Relaxed structures: P63/mmc Sr(10-10) on P63/mmc SrIn2P2(0001)

1 cell of Sr(10-10) on 2 of SrIn2P2(0001), with [1-210] along [11-20]; the film is strained by +0.2% and −3.9% in the plane and +1.3% along its normal. The learned potential PET-MAD placed the film on the substrate, for up to three pairs of terminations. DFT then relaxed up to 6 Å on each side of the interface, with the rest of the substrate held and the rest of the film rigid, and the same atoms of each slab alone.

The interface (In12P12Sr14), relaxed in r2SCAN+rVV10:
38
Lattice="4.1076 0 0 0 7.1145 0 0 0 51.84" pbc="T T F"
In 2.053 1.188 6.714
In 0 4.745 6.714
P 0 2.374 7.926
P 2.054 5.932 7.926
Sr 0 0.002 9.853
Sr 2.054 3.559 9.853
P 2.054 1.186 11.836
P 0 4.743 11.836
In 0 2.372 12.971
In 2.054 5.929 12.971
In 0 2.372 15.749
In 2.054 5.929 15.749
P 2.054 1.186 16.884
P 0 4.743 16.884
Sr 0 0 18.83
Sr 2.054 3.557 18.83
P 0 2.372 20.776
P 2.054 5.929 20.776
In 2.054 1.186 21.911
In 0 4.743 21.911
In 2.054 1.186 24.689
In 0 4.743 24.689
P 0 2.372 25.824
P 2.054 5.929 25.824
Sr 0 0.015 27.77
Sr 2.054 3.544 27.75
P 0 4.76 29.646
P 2.054 1.17 29.785
In 0.001 2.468 30.853
In 2.054 5.813 30.924
Sr 2.055 1.188 33.067
Sr 0.001 4.764 33.624
Sr 0.005 1.435 36.525
Sr 2.059 4.997 37.682
Sr 2.059 1.441 40.063
Sr 0.008 5 41.46
Sr 0.005 1.437 43.816
Sr 2.061 4.994 45.13

The strained slab of P63/mmc Sr(10-10) alone (Sr8), relaxed in r2SCAN+rVV10:
8
Lattice="4.1076 0 0 0 7.1145 0 0 0 25.6" pbc="T T F"
Sr 2.058 1.431 6.548
Sr 0.007 4.989 7.852
Sr 0 1.437 10.198
Sr 2.06 4.996 11.604
Sr 2.06 1.439 13.986
Sr 0.01 4.998 15.383
Sr 0.006 1.435 17.739
Sr 2.062 4.992 19.052
